Relaxed structures: Pm-3m Ti3AlN(110) on F-43m ZnSe(110)

1 cell of Ti3AlN(110) on 1 of ZnSe(110), with [001] along [1-10]; the film is strained by −2.9% and −2.9% in the plane and +3.0% along its normal. The learned potential PET-MAD placed the film on the substrate, for up to three pairs of terminations. DFT then relaxed up to 6 Å on each side of the interface, with the rest of the substrate held and the rest of the film rigid, and the same atoms of each slab alone.

The strained slab of Pm-3m Ti3AlN(110) alone (4 Al, 4 N and 12 Ti atoms), relaxed in r2SCAN+rVV10:
20
Lattice="3.9914 0 0 0 5.6447 0 0 0 24" pbc="T T F"
Ti 2.003 0.15 6.661
Ti 2.003 3.083 6.664
Al 0.008 1.617 8.046
N 2.003 4.44 8.115
Ti 0.008 4.439 8.25
Ti 2.004 0.201 9.632
Ti 2.004 3.033 9.631
Ti 0.008 1.616 11.112
N 2.004 1.617 11.12
Al 0.008 4.439 11.117
Ti 2.006 0.203 12.625
Ti 2.005 3.027 12.628
Ti 0.005 4.434 14.05
Al 0.008 1.614 14.116
N 2.002 4.44 14.13
Ti 2.004 0.177 15.67
Ti 2.005 3.051 15.663
Al 0.007 4.436 16.905
N 2.005 1.617 17.046
Ti 0.008 1.613 17.297

The interface (4 Al, 4 N, 10 Se, 12 Ti and 10 Zn atoms), relaxed in r2SCAN+rVV10:
40
Lattice="3.9914 0 0 0 5.6447 0 0 0 44.8" pbc="T T F"
Se 3.988 4.357 7.21
Zn 1.991 3.236 7.843
Zn 0.001 5.633 9.279
Se 1.995 1.408 9.38
Se 0.001 4.252 11.335
Zn 1.997 2.833 11.379
Zn 0 0 13.349
Se 1.996 1.411 13.349
Zn 1.996 2.822 15.344
Se 0 4.234 15.344
Zn 0 0 17.34
Se 1.996 1.411 17.34
Zn 1.996 2.822 19.336
Se 0 4.234 19.336
Se 1.994 1.382 21.29
Zn 3.989 5.621 21.368
Zn 1.992 2.936 23.151
Se 3.988 4.263 23.446
Se 1.988 1.259 24.986
Zn 3.979 5.25 26.081
Ti 3.98 2.676 26.194
Ti 1.984 1.214 27.616
N 3.98 1.247 27.554
Al 1.984 3.975 27.609
Ti 3.98 5.329 28.891
Ti 3.979 2.504 29.21
Ti 1.984 4.008 30.538
N 3.979 4.121 30.523
Al 1.984 1.212 30.558
Ti 3.978 2.71 32.044
Ti 3.981 5.532 32.034
Ti 1.979 1.254 33.484
N 3.976 1.287 33.529
Al 1.982 4.062 33.522
Ti 3.978 5.386 34.921
Ti 3.978 2.568 35.149
Al 1.983 1.132 36.308
Ti 1.979 3.975 36.492
N 3.974 4.033 36.606
Ti 3.979 5.634 37.624

The strained slab of Pm-3m Ti3AlN(110) alone (4 Al, 4 N and 12 Ti atoms), relaxed in r2SCAN+rVV10:
20
Lattice="3.9914 0 0 0 5.6447 0 0 0 25.6" pbc="T T F"
Ti 3.98 2.723 7.174
N 3.98 1.143 8.21
Ti 1.984 1.092 8.349
Al 1.984 3.893 8.465
Ti 3.98 5.347 9.674
Ti 3.98 2.508 9.908
Al 1.984 1.197 11.27
Ti 1.984 4.048 11.334
N 3.98 4.066 11.284
Ti 3.979 2.681 12.807
Ti 3.982 5.503 12.797
Ti 1.98 1.225 14.248
N 3.977 1.257 14.292
Al 1.983 4.032 14.285
Ti 3.979 5.356 15.684
Ti 3.979 2.539 15.912
Al 1.984 1.102 17.072
Ti 1.98 3.946 17.255
N 3.975 4.003 17.369
Ti 3.98 5.605 18.387

The interface (4 Al, 4 N, 10 Se, 12 Ti and 10 Zn atoms), relaxed in r2SCAN+rVV10:
40
Lattice="3.9914 0 0 0 5.6447 0 0 0 44.8" pbc="T T F"
Se 3.988 4.357 7.217
Zn 1.991 3.236 7.85
Zn 0.001 5.633 9.286
Se 1.995 1.408 9.387
Se 0.001 4.252 11.342
Zn 1.997 2.833 11.386
Zn 0 0 13.355
Se 1.996 1.411 13.355
Zn 1.996 2.822 15.351
Se 0 4.234 15.351
Zn 0 0 17.347
Se 1.996 1.411 17.347
Zn 1.996 2.822 19.342
Se 0 4.234 19.342
Se 1.995 1.376 21.29
Zn 3.991 5.617 21.377
Zn 1.994 2.88 23.174
Se 3.99 4.225 23.396
Se 1.993 1.274 25.057
Zn 3.988 5.362 25.675
Ti 1.992 2.922 26.994
N 3.988 2.847 27.313
Al 1.992 0.108 27.396
Ti 3.988 4.417 28.547
Ti 3.988 1.55 28.792
Ti 1.992 0.003 30.235
N 3.988 0.013 30.209
Al 1.992 2.843 30.22
Ti 3.987 4.151 31.641
Ti 3.988 1.35 31.773
Ti 1.99 2.82 33.225
N 3.986 2.824 33.222
Al 1.993 5.644 33.21
Ti 3.988 1.417 34.711
Ti 3.986 4.234 34.711
N 3.982 0.006 36.183
Ti 1.986 5.643 36.178
Al 1.989 2.823 36.255
Ti 3.982 1.368 37.658
Ti 3.986 4.281 37.653

The strained slab of Pm-3m Ti3AlN(110) alone (4 Al, 4 N and 12 Ti atoms), relaxed in r2SCAN+rVV10:
20
Lattice="3.9914 0 0 0 5.6447 0 0 0 24" pbc="T T F"
Ti 1.988 2.805 6.686
N 3.984 2.805 6.901
Al 1.988 5.628 7.042
Ti 3.984 1.377 8.306
Ti 3.984 4.236 8.303
Al 1.988 2.803 9.819
N 3.984 5.627 9.836
Ti 1.988 5.625 9.912
Ti 3.984 4.206 11.348
Ti 3.985 1.393 11.355
Al 1.989 5.626 12.846
Ti 1.987 2.803 12.862
N 3.983 2.806 12.858
Ti 3.985 1.4 14.348
Ti 3.983 4.217 14.347
Ti 1.983 5.625 15.814
N 3.978 5.633 15.819
Al 1.986 2.805 15.891
Ti 3.978 1.351 17.295
Ti 3.983 4.263 17.289
